Relaxed point defects in TiSn3O8 (Immm)

Each is one defect in a periodic cell, named by the atoms that it adds and removes. Nearby atoms may have rearranged, and its site needn't be the most stable one. Unless it was free, the lattice is the bulk crystal's, which may come from another functional.

One O vacancy (O63Sn24Ti8, charge +2), loosely relaxed in r2SCAN:
95
Lattice="6.291 6.6691 -6.6816 6.291 6.6691 6.6816 6.291 -6.6691 -6.6816" pbc="T T T"
Sn 11.023 0 -10.051
O 12.644 1.286 -10.147
Ti 9.439 -3.322 -10.019
O 9.448 1.33 -10.036
Ti 9.439 3.323 -10.019
O 10.962 3.315 -8.742
O 14.227 3.297 -8.747
O 7.793 0.001 -7.978
O 11.116 0 -7.983
Sn 7.857 -3.329 -6.681
O 9.445 -2.03 -6.695
Sn 9.435 0 -6.736
O 9.444 2.031 -6.696
O 12.584 1.987 -6.656
Sn 7.857 3.331 -6.681
Sn 11.021 3.334 -6.673
Sn 14.152 3.323 -6.672
O 12.589 4.669 -6.677
O 15.723 4.653 -6.683
Ti 12.626 6.67 -6.678
Sn 15.661 6.669 -6.666
O 6.304 -4.728 -6.641
Ti 12.569 0 -6.612
O 6.304 4.729 -6.641
O 9.423 4.681 -6.63
O 17.351 6.67 -5.453
O 7.803 0.001 -5.445
O 11.054 0.001 -5.432
O 11.079 6.669 -5.45
O 14.069 6.67 -5.393
O 4.652 -3.336 -4.608
O 7.939 -3.315 -4.624
O 4.652 3.336 -4.607
O 7.939 3.316 -4.624
O 10.946 3.322 -4.607
O 14.227 3.322 -4.601
O 6.354 5.385 -3.468
O 6.305 -1.315 -3.369
O 9.434 -1.333 -3.356
Sn 4.738 0.001 -3.385
Sn 7.864 0.001 -3.374
Sn 10.991 0.001 -3.415
O 6.305 1.317 -3.369
O 9.434 1.334 -3.356
O 15.739 5.341 -3.355
O 9.4 5.353 -3.427
O 12.574 5.36 -3.355
Sn 10.998 6.67 -3.371
O 9.4 7.986 -3.43
O 12.574 7.98 -3.354
Sn 6.303 -3.332 -3.347
Ti 9.435 -3.302 -3.349
O 3.152 -1.325 -3.27
O 3.152 1.326 -3.27
O 12.58 1.297 -3.266
Sn 6.303 3.333 -3.346
Ti 9.434 3.306 -3.35
Sn 12.582 3.338 -3.328
Sn 14.155 6.669 -3.34
Sn 12.582 10.002 -3.329
Sn 7.888 6.67 -3.122
O 10.931 3.335 -2.059
O 14.226 3.33 -2.056
O 4.671 3.355 -2.06
O 7.935 3.373 -2.065
O 10.93 10.003 -2.059
O 14.226 10.01 -2.056
O 4.887 0.001 -1.345
O 7.788 0 -1.293
O 10.976 0.001 -1.342
O 11.056 6.67 -1.288
O 7.81 6.669 -1.165
O 1.503 0 -1.113
Sn 3.292 0 -0.17
Ti 12.362 0.001 -0.195
O 6.298 2 0.005
O 9.432 2.017 -0.001
Sn 4.731 3.337 0.008
Sn 7.861 3.347 0.009
Sn 11.012 3.331 0.009
O 9.441 4.648 0.021
O 6.293 4.684 0.027
O 12.577 4.658 -0.019
Ti 12.587 6.67 -0.034
O 9.441 8.691 0.021
O 12.576 8.681 -0.019
Sn 11.012 10.008 0.01
O 3.132 1.99 0.05
Sn 9.46 6.669 0.064
O 7.795 6.67 1.323
O 11.102 6.67 1.269
O 4.656 3.347 2.074
O 7.936 3.348 2.081
O 6.288 5.373 3.415
Sn 7.877 6.669 3.377

One Ti vacancy (O64Sn24Ti7, charge -4), relaxed in r2SCAN:
95
Lattice="6.291 6.6691 -6.6816 6.291 6.6691 6.6816 6.291 -6.6691 -6.6816" pbc="T T T"
Sn 10.992 0 -10.039
O 9.403 -1.361 -9.923
O 12.58 1.311 -9.932
O 9.402 1.361 -9.921
O 10.952 3.346 -8.744
O 14.209 3.347 -8.744
O 7.794 -0.001 -7.967
O 11.067 -0.001 -7.949
Sn 7.827 -3.392 -6.682
O 9.411 -2.027 -6.681
O 6.289 -1.944 -6.68
Sn 9.415 0 -6.682
Ti 12.58 0 -6.682
O 9.411 2.027 -6.683
O 12.58 1.992 -6.683
Sn 11.005 3.33 -6.682
Sn 14.155 3.33 -6.682
Sn 7.827 3.391 -6.682
O 9.465 4.621 -6.682
O 15.695 4.621 -6.679
O 12.58 4.656 -6.682
O 7.794 0.002 -5.398
O 11.067 0.001 -5.416
O 11.09 6.669 -5.41
O 14.07 6.67 -5.41
O 7.994 6.668 -5.278
O 17.167 6.673 -5.278
O 4.642 -3.354 -4.602
O 7.936 -3.354 -4.602
O 10.952 3.345 -4.62
O 14.208 3.345 -4.62
O 4.642 3.353 -4.602
O 7.937 3.351 -4.602
Sn 6.289 -3.351 -3.36
O 9.402 -1.361 -3.445
O 6.289 -1.317 -3.355
O 6.289 1.317 -3.354
O 12.58 1.311 -3.43
O 9.403 1.361 -3.441
Sn 6.289 3.352 -3.361
Sn 7.877 6.669 -3.357
Sn 10.998 6.669 -3.355
Sn 14.163 6.669 -3.355
Ti 9.435 -3.334 -3.342
Sn 4.706 0 -3.328
Sn 7.872 0 -3.327
Sn 10.992 0 -3.325
Ti 9.435 3.335 -3.341
Sn 12.58 3.317 -3.321
Ti 15.726 3.335 -3.342
O 6.289 5.358 -3.251
O 12.58 5.352 -3.328
O 12.58 7.986 -3.327
Sn 12.58 10.02 -3.322
O 9.467 5.308 -3.241
O 9.467 8.03 -3.24
O 4.661 3.323 -2.062
O 7.917 3.324 -2.062
O 10.932 3.319 -2.081
O 14.229 3.318 -2.081
O 10.931 10.022 -2.081
O 14.228 10.021 -2.081
O 1.704 0.002 -1.405
O 10.874 -0.006 -1.405
O 4.8 0 -1.273
O 7.779 -0.001 -1.273
O 7.803 6.669 -1.267
O 11.075 6.668 -1.285
Sn 3.049 0 0
Ti 6.288 0 -0.001
Sn 9.529 0 0
O 3.174 2.048 0
O 6.289 2.013 -0.001
O 9.404 2.048 -0.003
O 12.58 2.069 -0.007
Sn 4.714 3.339 -0.001
Sn 7.864 3.34 -0.001
Sn 11.042 3.277 0
O 9.458 4.642 0.001
O 6.289 4.677 0
Sn 9.455 6.669 0
Ti 12.58 6.669 0
O 12.579 8.614 -0.001
O 9.458 8.696 -0.001
Sn 11.042 10.062 -0.001
O 12.581 11.269 -0.002
O 7.803 6.67 1.266
O 11.075 6.67 1.284
O 4.661 3.323 2.061
O 7.918 3.322 2.061
O 9.467 5.308 3.239
O 6.29 5.358 3.25
O 9.467 8.031 3.238
Ti 9.435 3.334 3.341
Sn 7.877 6.669 3.356

One Ti vacancy (O64Sn24Ti7, charge -3, atomic moments summing to 0.8 μB), loosely relaxed in r2SCAN:
95
Lattice="6.291 6.6691 -6.6816 6.291 6.6691 6.6816 6.291 -6.6691 -6.6816" pbc="T T T"
Sn 10.997 0 -10.022
Sn 12.58 3.323 -10.03
O 9.41 -1.356 -9.943
O 12.581 1.313 -9.948
O 9.41 1.356 -9.941
O 10.947 3.347 -8.743
O 14.214 3.347 -8.743
O 7.793 -0.001 -7.964
O 11.067 0 -7.946
Sn 7.839 -3.374 -6.682
O 9.418 -2.025 -6.681
Sn 9.418 0 -6.682
Ti 12.58 0 -6.682
O 9.417 2.025 -6.682
O 12.58 1.994 -6.683
Sn 11.006 3.33 -6.682
Sn 14.154 3.33 -6.682
Sn 7.839 3.374 -6.682
O 9.457 4.628 -6.682
O 15.703 4.628 -6.68
O 12.58 4.659 -6.682
O 7.792 0.001 -5.4
O 11.067 0.001 -5.418
O 11.087 6.669 -5.408
O 14.074 6.67 -5.408
O 7.966 6.67 -5.294
O 17.194 6.67 -5.294
O 4.646 -3.351 -4.604
O 7.932 -3.351 -4.604
O 4.647 3.349 -4.605
O 7.932 3.35 -4.604
O 10.947 3.345 -4.62
O 14.214 3.346 -4.62
O 9.409 -1.356 -3.424
O 6.289 -1.316 -3.351
O 6.289 1.316 -3.35
O 12.58 1.313 -3.415
O 9.41 1.356 -3.423
Sn 11 6.669 -3.351
Sn 14.16 6.669 -3.351
Ti 9.435 -3.334 -3.341
Sn 4.709 0 -3.332
Sn 7.868 0 -3.332
Sn 10.997 0 -3.343
Sn 6.289 3.346 -3.349
Ti 9.435 3.335 -3.341
Sn 12.58 3.323 -3.333
Ti 15.726 3.334 -3.341
O 9.46 5.313 -3.26
O 6.289 5.356 -3.267
O 12.58 5.354 -3.333
Sn 7.872 6.669 -3.34
O 9.46 8.025 -3.26
O 12.58 7.985 -3.331
O 4.656 3.323 -2.062
O 7.923 3.323 -2.062
O 10.937 3.319 -2.078
O 14.223 3.32 -2.078
O 10.937 10.02 -2.078
O 14.223 10.019 -2.078
O 1.676 0.001 -1.389
O 10.9 -0.004 -1.39
O 4.796 0 -1.275
O 7.783 -0.001 -1.275
O 7.803 6.669 -1.264
O 11.077 6.669 -1.282
Sn 3.073 0 -0.001
Ti 6.289 0 -0.001
Sn 9.506 0 -0.001
O 3.166 2.041 0
O 6.289 2.01 -0.001
O 9.412 2.041 -0.001
O 12.58 2.052 -0.001
Sn 4.715 3.339 -0.001
Sn 7.863 3.339 -0.001
Sn 11.03 3.295 0
O 9.452 4.644 0
O 6.289 4.675 0
O 12.58 4.711 0.001
Sn 9.451 6.669 0
Ti 12.58 6.669 0
O 12.58 8.627 -0.001
O 9.452 8.695 -0.001
Sn 11.031 10.044 -0.001
O 12.581 11.287 -0.001
O 7.802 6.67 1.263
O 11.077 6.67 1.281
O 4.656 3.322 2.061
O 7.923 3.322 2.061
Sn 6.289 3.346 3.348
Ti 9.435 3.334 3.341
O 9.46 5.313 3.258
O 6.289 5.356 3.265
Sn 7.872 6.669 3.339
O 9.46 8.025 3.259

One Sn vacancy (O64Sn23Ti8, charge -4), loosely relaxed in r2SCAN:
95
Lattice="6.291 6.6691 -6.6816 6.291 6.6691 6.6816 6.291 -6.6691 -6.6816" pbc="T T T"
O 9.473 -1.33 -10.023
Sn 11.043 0.083 -10.023
O 12.583 1.305 -10.023
O 10.761 3.332 -8.66
O 14.404 3.334 -8.659
O 7.8 0.002 -7.963
O 11.078 0.018 -7.935
O 9.453 -2.012 -6.761
Ti 6.291 -6.654 -6.667
Sn 7.862 -3.334 -6.667
Ti 6.291 -0.015 -6.668
Sn 9.437 0 -6.682
Ti 12.583 0.015 -6.698
Sn 7.855 3.335 -6.714
Sn 11.012 3.334 -6.697
Sn 14.152 3.335 -6.697
O 6.291 1.985 -6.644
O 9.42 2.012 -6.603
O 12.583 1.995 -6.626
O 6.291 4.685 -6.643
O 9.421 4.657 -6.605
O 12.582 4.674 -6.628
O 15.744 4.657 -6.604
O 7.795 -0.017 -5.431
O 11.074 -0.002 -5.402
O 7.796 6.687 -5.43
O 11.073 6.672 -5.402
O 14.091 6.671 -5.402
O 17.369 6.687 -5.43
O 4.469 -3.335 -4.705
O 8.112 -3.335 -4.705
O 4.647 3.335 -4.626
O 7.936 3.336 -4.626
O 10.942 3.335 -4.615
O 14.222 3.335 -4.615
Ti 3.32 -3.334 -3.341
Ti 9.261 -3.334 -3.341
O 6.291 -1.302 -3.342
O 9.456 -1.312 -3.343
Sn 4.751 -0.081 -3.342
Sn 7.831 -0.082 -3.342
Sn 10.992 0.003 -3.341
O 3.182 1.331 -3.342
O 6.291 1.337 -3.342
O 9.401 1.331 -3.342
O 12.582 1.317 -3.342
Ti 3.174 3.336 -3.341
Sn 6.291 3.335 -3.342
Ti 9.409 3.336 -3.341
Sn 12.582 3.335 -3.342
O 6.291 5.332 -3.341
O 9.401 5.34 -3.342
O 12.582 5.352 -3.341
Sn 10.994 6.667 -3.342
Sn 14.171 6.666 -3.342
Sn 7.83 6.751 -3.342
O 9.456 7.981 -3.342
O 12.583 7.951 -3.342
O 15.708 7.981 -3.342
O 4.647 3.335 -2.058
O 7.936 3.335 -2.058
O 10.942 3.335 -2.069
O 14.222 3.335 -2.069
O 10.989 10.004 -2.054
O 14.176 10.004 -2.054
O 1.509 -0.002 -1.281
O 4.787 -0.016 -1.253
O 7.796 -0.017 -1.253
O 11.074 -0.002 -1.281
O 7.796 6.687 -1.253
O 11.073 6.672 -1.282
O 3.162 2.012 -0.079
O 9.42 2.012 -0.08
O 12.582 1.996 -0.056
O 9.421 4.657 -0.08
O 12.582 4.674 -0.056
Sn 3.146 0 -0.002
Ti 6.292 -0.014 -0.016
Sn 9.437 0 -0.001
O 6.292 1.984 -0.04
Sn 4.727 3.335 0.031
Sn 7.856 3.335 0.031
Sn 11.012 3.335 0.015
O 6.291 4.685 -0.041
Sn 9.437 6.669 0
Sn 11.018 10.004 -0.033
O 9.453 8.681 0.078
O 7.8 6.666 1.28
O 11.078 6.652 1.251
O 4.698 3.334 2.052
O 7.885 3.336 2.052
Sn 6.291 3.335 3.34
O 6.291 5.389 3.341
O 9.418 5.357 3.342
Sn 7.882 6.672 3.34

One Sn vacancy (O64Sn23Ti8, charge -3, atomic moments summing to 0.8 μB), loosely relaxed in r2SCAN:
95
Lattice="6.291 6.6691 -6.6816 6.291 6.6691 6.6816 6.291 -6.6691 -6.6816" pbc="T T T"
O 9.461 -1.334 -10.023
Sn 11.025 0.061 -10.023
O 12.582 1.341 -10.023
O 10.761 3.332 -8.665
O 14.404 3.334 -8.665
O 7.8 0.001 -7.959
O 11.085 0.028 -7.947
O 9.453 -2.012 -6.754
Ti 6.291 -6.658 -6.677
Sn 7.864 -3.335 -6.677
Ti 6.291 -0.011 -6.676
Sn 9.437 0 -6.683
Ti 12.583 0.011 -6.688
Sn 7.856 3.335 -6.713
Sn 11.01 3.334 -6.688
Sn 14.155 3.335 -6.688
Ti 12.582 6.658 -6.689
O 6.291 1.984 -6.644
O 9.421 2.012 -6.61
O 12.582 1.998 -6.634
O 6.291 4.686 -6.644
O 9.421 4.657 -6.611
O 12.582 4.671 -6.636
O 15.743 4.657 -6.61
O 7.79 -0.027 -5.419
O 11.073 -0.002 -5.406
O 7.789 6.698 -5.418
O 11.073 6.671 -5.406
O 14.091 6.671 -5.406
O 17.375 6.698 -5.418
O 4.469 -3.335 -4.701
O 8.112 -3.335 -4.7
O 4.652 3.335 -4.623
O 7.931 3.335 -4.623
O 10.942 3.334 -4.613
O 14.223 3.335 -4.613
Ti 3.3 -3.334 -3.342
Ti 9.282 -3.334 -3.341
O 6.291 -1.33 -3.342
O 9.453 -1.312 -3.343
Sn 4.736 -0.059 -3.342
Sn 7.847 -0.059 -3.342
Sn 10.999 0.001 -3.342
O 3.17 1.333 -3.342
O 6.292 1.322 -3.342
O 9.412 1.333 -3.341
O 12.582 1.317 -3.342
Ti 3.171 3.335 -3.341
Sn 6.291 3.336 -3.342
Ti 9.411 3.335 -3.341
Sn 12.582 3.334 -3.342
O 9.412 5.336 -3.341
O 6.291 5.351 -3.341
O 12.582 5.352 -3.342
Sn 7.849 6.73 -3.342
Sn 10.998 6.668 -3.342
Sn 14.167 6.668 -3.342
O 9.453 7.982 -3.342
O 12.582 7.952 -3.342
O 15.711 7.982 -3.341
O 4.651 3.335 -2.061
O 7.931 3.335 -2.06
O 10.942 3.334 -2.07
O 14.223 3.335 -2.07
O 10.985 10.004 -2.055
O 14.178 10.004 -2.055
O 1.509 -0.002 -1.277
O 4.793 -0.027 -1.265
O 7.79 -0.028 -1.264
O 11.073 -0.002 -1.277
O 7.789 6.698 -1.265
O 11.074 6.672 -1.277
O 3.162 2.012 -0.073
O 9.421 2.012 -0.074
O 9.422 4.657 -0.074
Sn 3.146 0 0
Sn 9.437 0 0
O 6.292 1.984 -0.039
O 12.582 1.998 -0.049
Sn 4.727 3.335 0.03
Sn 7.856 3.335 0.03
Sn 11.01 3.335 0.004
O 6.291 4.686 -0.039
O 12.583 4.671 -0.048
Sn 9.437 6.669 -0.002
Sn 11.017 10.004 -0.031
O 9.452 8.681 0.072
O 11.083 6.642 1.262
O 7.801 6.666 1.275
O 4.695 3.334 2.053
O 7.888 3.335 2.053
Sn 6.291 3.334 3.34
O 6.291 5.386 3.34
O 9.421 5.357 3.341
Sn 7.875 6.67 3.34

One interstitial O atom (O65Sn24Ti8, charge -2), loosely relaxed in r2SCAN:
97
Lattice="6.291 6.6691 -6.6816 6.291 6.6691 6.6816 6.291 -6.6691 -6.6816" pbc="T T T"
Ti 12.579 0.035 -13.302
O 9.436 -1.344 -9.976
Sn 10.986 0.023 -10.011
O 12.6 1.301 -10
O 9.437 1.362 -9.995
Sn 12.581 3.323 -10.016
O 10.93 3.419 -8.756
O 14.217 3.347 -8.743
O 11.071 0.002 -7.95
O 7.803 0.003 -7.949
Sn 7.855 -3.349 -6.679
O 9.436 -2.04 -6.68
Ti 6.28 0.012 -6.67
Sn 9.437 -0.007 -6.678
Ti 12.591 0.012 -6.671
O 9.436 2.019 -6.7
O 12.572 2.019 -6.714
Sn 7.868 3.345 -6.687
Sn 11.005 3.345 -6.687
Sn 14.146 3.351 -6.678
O 15.727 4.644 -6.693
O 6.299 4.681 -6.654
O 12.575 4.681 -6.653
Ti 12.587 6.704 -6.618
O 6.263 -4.62 -6.55
O 9.438 4.617 -6.455
O 7.804 -0.004 -5.4
O 11.068 -0.004 -5.4
O 7.845 6.673 -5.408
O 11.03 6.673 -5.405
O 14.145 6.673 -5.371
O 17.308 6.674 -5.372
O 4.7 -3.423 -4.62
O 7.945 -3.326 -4.608
O 7.923 3.301 -4.603
O 10.949 3.302 -4.602
O 4.651 3.372 -4.619
O 14.221 3.372 -4.618
O 6.265 1.302 -3.414
O 12.606 1.303 -3.418
Ti 9.436 3.314 -3.352
Ti 9.436 -3.321 -3.339
O 6.273 -1.319 -3.349
O 9.436 -1.328 -3.336
Sn 4.654 -0.053 -3.283
Sn 7.845 0.01 -3.319
Sn 11.027 0.011 -3.319
O 9.435 1.333 -3.344
Sn 6.283 3.321 -3.338
Sn 12.589 3.321 -3.338
O 9.436 5.306 -3.313
O 6.284 5.357 -3.344
O 12.588 5.357 -3.342
Sn 7.877 6.652 -3.34
Sn 10.995 6.653 -3.338
Sn 14.178 6.693 -3.328
O 9.436 8.009 -3.315
O 12.565 7.97 -3.317
Sn 12.582 9.992 -3.335
O 4.654 3.311 -2.059
O 7.913 3.309 -2.062
O 10.959 3.308 -2.061
O 14.218 3.312 -2.058
O 10.946 10.017 -2.061
O 14.233 10.087 -2.075
O 3.141 -0.773 -1.999
O 7.828 0.019 -1.263
O 11.042 0.02 -1.264
O 5.117 0.263 -1.253
O 7.807 6.673 -1.269
O 11.064 6.673 -1.268
Sn 3.148 -0.031 -0.115
O 9.436 4.659 -0.097
Sn 9.436 0.016 0.007
O 3.145 2.001 -0.029
O 9.435 2.052 -0.003
Sn 4.727 3.319 0.002
Sn 7.863 3.355 0.006
Sn 11.008 3.353 0.007
O 6.283 4.689 -0.01
O 12.588 4.689 -0.009
O 9.436 8.701 0.003
O 12.592 8.688 -0.033
Sn 11.018 10.021 0.003
O 6.319 2.049 0.131
Sn 9.436 6.672 0.061
O 7.746 6.735 1.269
O 11.127 6.739 1.27
O 7.882 3.249 2.061
O 4.636 3.342 2.073
O 9.438 5.219 2.542
O 9.436 8.045 3.209
Ti 9.436 3.49 3.264
O 6.307 5.35 3.331
Ti 9.436 9.996 3.327
Sn 7.925 6.616 3.396
O 7.457 6.935 5.424

One interstitial O atom (O65Sn24Ti8, charge -1, atomic moments summing to 0.9 μB), loosely relaxed in r2SCAN:
97
Lattice="6.291 6.6691 -6.6816 6.291 6.6691 6.6816 6.291 -6.6691 -6.6816" pbc="T T T"
Ti 12.584 0.029 -13.318
Ti 9.436 -3.308 -10.017
O 9.436 -1.335 -10.014
Sn 10.989 0.05 -10.009
O 12.61 1.302 -10.007
O 9.436 1.366 -10.003
Sn 12.587 3.319 -10.015
O 10.97 3.31 -8.738
O 14.225 3.354 -8.739
O 7.811 0.011 -7.947
O 11.065 0.01 -7.946
Sn 7.855 -3.321 -6.671
O 6.288 -1.975 -6.671
O 9.436 -2.014 -6.671
Sn 9.437 0.014 -6.665
Ti 12.583 0.025 -6.687
O 9.438 2.04 -6.659
O 12.575 2.026 -6.705
Sn 7.859 3.347 -6.677
Sn 11.013 3.35 -6.675
Sn 14.146 3.351 -6.674
O 6.294 4.694 -6.662
O 12.579 4.693 -6.66
O 15.727 4.656 -6.666
O 6.281 -4.641 -6.632
O 9.435 4.66 -6.585
Ti 12.577 6.697 -6.639
O 7.799 0.015 -5.394
O 11.075 0.014 -5.392
O 7.81 6.675 -5.395
O 11.061 6.675 -5.399
O 14.099 6.686 -5.394
O 17.352 6.687 -5.393
O 4.682 -3.385 -4.602
O 7.937 -3.32 -4.606
O 4.644 3.332 -4.607
O 7.923 3.328 -4.604
O 10.95 3.329 -4.603
O 14.228 3.332 -4.607
Ti 3.145 -3.099 -3.321
O 6.273 -1.315 -3.336
O 9.436 -1.326 -3.332
Sn 4.697 -0.023 -3.331
Sn 7.857 0.007 -3.328
Sn 11.016 0.007 -3.326
O 3.145 1.313 -3.327
O 6.282 1.312 -3.33
O 9.436 1.34 -3.327
O 12.59 1.312 -3.333
Sn 6.286 3.336 -3.33
Ti 9.436 3.321 -3.327
Sn 12.586 3.335 -3.329
O 9.436 5.316 -3.331
O 6.271 5.365 -3.334
O 12.601 5.364 -3.335
Sn 7.875 6.649 -3.328
Sn 10.998 6.649 -3.332
Sn 14.174 6.718 -3.327
O 9.436 8.007 -3.328
O 12.554 7.971 -3.334
Ti 9.436 10.004 -3.334
Sn 12.577 9.988 -3.331
O 3.11 -1.33 -2.334
O 4.645 3.335 -2.053
O 7.925 3.335 -2.054
O 10.947 3.333 -2.054
O 14.226 3.336 -2.053
O 10.937 10.022 -2.056
O 14.19 9.956 -2.055
O 7.797 0.01 -1.265
O 11.073 0.012 -1.264
O 7.808 6.672 -1.264
O 11.065 6.672 -1.268
O 1.426 0.145 -1.234
O 4.857 0.127 -1.242
O 9.437 4.663 -0.065
Sn 3.143 0.011 -0.048
Sn 9.435 0.016 0.003
O 3.145 2.038 0.018
O 6.299 2.027 0.047
O 9.433 2.043 -0.005
Sn 4.726 3.348 0.011
Sn 11.012 3.35 0.024
Sn 7.859 3.353 0.023
O 6.291 4.693 0.008
Ti 12.581 6.694 -0.009
O 9.435 8.711 -0.003
O 12.589 8.696 -0.026
Sn 11.018 10.02 0.008
Sn 9.438 6.685 0.054
O 7.731 6.792 1.262
O 11.149 6.812 1.255
O 4.646 3.35 2.076
O 7.902 3.308 2.081
O 9.472 5.339 2.381
O 6.309 5.354 3.352
Sn 7.885 6.646 3.356

One interstitial Ti atom (O64Sn24Ti9, charge +4), loosely relaxed in r2SCAN:
97
Lattice="6.291 6.6691 -6.6816 6.291 6.6691 6.6816 6.291 -6.6691 -6.6816" pbc="T T T"
O 12.581 1.325 -10.086
Sn 10.993 0.042 -10.031
Ti 9.446 3.306 -9.995
O 9.473 -1.374 -9.933
O 10.966 3.313 -8.765
O 14.194 3.313 -8.764
O 7.776 0.044 -7.96
O 11.095 0.059 -7.965
O 9.403 -1.976 -6.797
O 9.479 4.692 -6.774
O 15.682 4.692 -6.774
Sn 7.845 -3.315 -6.688
Sn 9.444 0.042 -6.723
Ti 12.581 0.05 -6.673
O 9.408 2.048 -6.682
Sn 10.986 3.296 -6.722
Sn 14.176 3.296 -6.72
Sn 7.865 3.387 -6.735
O 12.581 4.636 -6.68
Ti 6.289 -6.623 -6.645
O 6.289 -4.652 -6.646
O 6.289 2.039 -6.622
O 12.581 2.021 -6.624
O 6.29 4.697 -6.619
Ti 12.582 6.421 -6.31
O 7.812 -0.027 -5.456
O 11.054 -0.015 -5.416
O 10.999 6.597 -5.387
O 14.163 6.595 -5.386
O 7.815 6.677 -5.416
O 17.347 6.677 -5.416
O 4.577 3.385 -4.655
O 8.004 3.385 -4.656
O 4.625 -3.276 -4.627
O 7.955 -3.276 -4.627
O 10.918 3.345 -4.632
O 14.245 3.344 -4.631
Sn 6.291 3.505 -3.661
Sn 4.66 -0.103 -3.46
Sn 7.917 -0.101 -3.46
O 6.29 1.309 -3.503
O 12.58 5.339 -3.452
Sn 6.289 -3.343 -3.389
O 12.58 1.319 -3.403
Ti 9.517 3.302 -3.395
Ti 15.647 3.3 -3.392
O 12.581 7.947 -3.431
O 9.457 8.003 -3.357
O 15.704 8.003 -3.357
O 3.116 -1.355 -3.258
O 9.461 -1.354 -3.256
O 6.289 -1.306 -3.315
Sn 11.018 -0.005 -3.344
O 3.173 1.322 -3.346
O 9.406 1.323 -3.345
Sn 12.581 3.319 -3.329
O 9.398 5.295 -3.253
O 6.29 5.424 -3.308
Sn 10.991 6.644 -3.292
Sn 14.171 6.643 -3.292
Sn 7.877 6.711 -3.349
Ti 9.424 9.975 -3.311
Sn 12.581 9.989 -3.336
O 10.939 3.305 -2.081
O 14.222 3.306 -2.08
O 10.951 9.971 -2.077
O 14.21 9.972 -2.078
O 4.922 3.054 -2.007
O 7.653 3.054 -2.007
Ti 6.286 1.669 -1.614
O 1.494 0.051 -1.285
O 11.085 0.052 -1.285
O 4.947 0.227 -1.291
O 7.63 0.227 -1.29
O 7.776 6.728 -1.284
O 11.095 6.714 -1.279
Sn 3.125 0.054 -0.051
Sn 9.455 0.054 -0.05
O 9.467 4.693 -0.116
Sn 11.005 10.057 -0.053
O 3.176 2.076 0.001
O 9.403 2.076 0.001
Sn 11.024 3.354 -0.007
O 6.289 4.697 0.012
O 12.58 4.694 -0.046
Sn 9.426 6.711 -0.041
Ti 12.58 6.709 -0.027
O 9.463 8.717 0
Sn 4.672 3.48 0.108
Sn 7.906 3.48 0.105
O 6.289 2.016 0.217
O 11.057 6.642 1.226
O 7.816 6.654 1.265
O 4.635 3.383 2.105
O 7.944 3.383 2.103
Sn 7.851 6.665 3.338
O 6.289 5.352 3.354

One interstitial Ti atom (O64Sn24Ti9, charge +3, atomic moments summing to 0.9 μB), loosely relaxed in r2SCAN:
97
Lattice="6.291 6.6691 -6.6816 6.291 6.6691 6.6816 6.291 -6.6691 -6.6816" pbc="T T T"
O 12.581 1.323 -10.08
Sn 10.996 0.034 -10.035
Ti 9.443 3.303 -9.996
O 9.479 -1.376 -9.926
O 10.96 3.319 -8.76
O 14.201 3.319 -8.759
O 7.78 0.051 -7.972
O 11.094 0.063 -7.971
O 9.405 -1.97 -6.783
O 9.457 4.693 -6.766
O 15.704 4.693 -6.766
Ti 6.29 -6.628 -6.658
O 6.289 -4.65 -6.652
Sn 7.851 -3.316 -6.685
Sn 9.447 0.051 -6.73
Ti 12.581 0.066 -6.675
O 9.422 2.06 -6.676
Sn 10.996 3.339 -6.707
Sn 14.165 3.339 -6.706
Sn 7.864 3.382 -6.723
O 12.58 4.652 -6.674
O 6.29 2.033 -6.631
O 12.581 2.032 -6.629
O 6.29 4.698 -6.646
Ti 12.581 6.526 -6.36
O 7.812 -0.023 -5.467
O 11.056 -0.006 -5.421
O 10.978 6.599 -5.384
O 14.183 6.597 -5.384
O 7.806 6.678 -5.419
O 17.355 6.678 -5.419
O 4.63 -3.283 -4.624
O 7.949 -3.283 -4.624
O 4.598 3.382 -4.64
O 7.982 3.382 -4.64
O 10.911 3.35 -4.616
O 14.25 3.351 -4.616
Sn 6.29 3.47 -3.575
Sn 4.66 -0.106 -3.469
Sn 7.919 -0.106 -3.469
O 6.29 1.289 -3.499
Sn 6.29 -3.345 -3.375
Sn 11.02 -0.005 -3.351
O 9.414 1.32 -3.369
O 12.58 1.319 -3.403
Ti 9.495 3.296 -3.38
Ti 15.667 3.295 -3.378
O 12.58 5.337 -3.406
Sn 7.874 6.703 -3.354
O 12.581 7.945 -3.439
O 9.45 8.001 -3.354
O 15.711 8.001 -3.355
O 3.109 -1.359 -3.285
O 9.469 -1.359 -3.284
O 6.29 -1.315 -3.334
Sn 12.581 3.322 -3.328
O 6.29 5.415 -3.319
Sn 10.988 6.64 -3.313
Sn 14.173 6.638 -3.313
Ti 9.427 9.972 -3.313
Sn 12.58 9.984 -3.343
O 9.392 5.293 -3.245
O 10.936 3.3 -2.075
O 14.225 3.3 -2.075
O 10.953 9.968 -2.075
O 14.207 9.968 -2.075
O 4.903 3.05 -1.991
O 7.675 3.05 -1.99
Ti 6.288 1.552 -1.562
O 1.494 0.051 -1.291
O 11.085 0.052 -1.291
O 4.87 0.175 -1.33
O 7.708 0.175 -1.329
O 7.776 6.732 -1.289
O 11.09 6.721 -1.291
O 9.465 4.7 -0.102
Sn 3.124 0.054 -0.047
Sn 9.455 0.054 -0.047
O 3.173 2.077 0.009
O 9.405 2.077 0.01
Sn 11.019 3.354 -0.004
O 6.289 4.722 0.007
O 12.581 4.694 -0.047
Sn 9.424 6.721 -0.048
Ti 12.581 6.706 -0.043
O 9.448 8.729 0.006
Sn 11.007 10.051 -0.041
Sn 4.682 3.481 0.092
Sn 7.896 3.482 0.091
O 6.289 2.056 0.27
O 11.058 6.646 1.215
O 7.814 6.662 1.26
O 4.632 3.385 2.1
O 7.947 3.386 2.099
O 6.289 5.35 3.347
Sn 7.849 6.664 3.331
O 9.456 7.989 3.312
